Relaxed point defects in Ba3Se2Sb2AlLi (P2/m)

Each is one defect in a periodic cell, named by the atoms that it adds and removes. Nearby atoms may have rearranged, and its site needn't be the most stable one. Unless it was free, the lattice is the bulk crystal's, which may come from another functional.

One Se vacancy (Al8Ba24Li8Sb16Se15, net moment 1 μB), relaxed in r2SCAN:
71
Lattice="8.1608 -9.2666 0.0121 8.1608 9.2666 0.0121 -18.9892 0 15.7262" pbc="T T T"
Ba 8.158 -4.633 0.014
Ba 12.255 -2.317 0.021
Ba 12.255 2.317 0.021
Ba 8.158 4.633 0.014
Se 5.451 -4.593 1.94
Se 1.395 -2.301 1.935
Se 9.51 -2.305 1.94
Se 13.611 0 1.949
Se 1.395 2.301 1.935
Se 9.51 2.305 1.94
Se 5.451 4.593 1.94
Ba 2.729 -4.629 3.853
Ba 6.876 -2.378 3.943
Ba -1.348 -2.317 3.853
Ba 10.886 0 3.866
Ba -1.348 2.317 3.853
Ba 6.876 2.378 3.943
Ba 2.729 4.629 3.853
Ba 2.593 0 3.952
Sb -4.03 -2.318 6.033
Sb 4.143 -2.309 6.031
Sb -4.03 2.318 6.033
Sb 4.143 2.309 6.031
Sb -0.063 -4.622 6.167
Sb -0.087 0 6.172
Sb 8.098 0 6.169
Sb -0.063 4.622 6.167
Li 1.365 -6.948 6.936
Al -2.7 -4.624 6.875
Li 1.361 -2.313 6.939
Al -2.719 0 6.88
Al 5.468 0 6.886
Li 1.361 2.313 6.939
Al -2.7 4.624 6.875
Li 1.365 6.948 6.936
Li -4.022 -6.953 8.815
Li -4.024 -2.317 8.818
Li -4.024 2.317 8.818
Li -4.022 6.953 8.815
Al 0.035 -4.636 8.884
Al -8.128 0 8.866
Al 0.033 0 8.888
Al 0.035 4.636 8.884
Sb -2.599 -4.635 9.583
Sb -10.759 0 9.573
Sb -2.6 0 9.587
Sb -2.599 4.635 9.583
Sb -6.799 -2.315 9.701
Sb 1.364 -2.317 9.711
Sb -6.799 2.315 9.701
Sb 1.364 2.317 9.711
Ba -5.378 -4.63 11.888
Ba -9.492 -2.32 11.866
Ba -1.332 -2.314 11.882
Ba -13.544 0 11.88
Ba -5.378 0 11.893
Ba -9.492 2.32 11.866
Ba -1.332 2.314 11.882
Ba -5.378 4.63 11.888
Se -8.112 -4.634 13.812
Se -12.202 -2.301 13.837
Se -4.033 -2.32 13.822
Se -16.257 0 13.818
Se -8.107 0 13.808
Se -12.202 2.301 13.837
Se -4.033 2.32 13.822
Se -8.112 4.634 13.812
Ba -14.949 -2.377 15.676
Ba -10.732 0 15.676
Ba -2.666 0 15.746
Ba -14.949 2.377 15.676
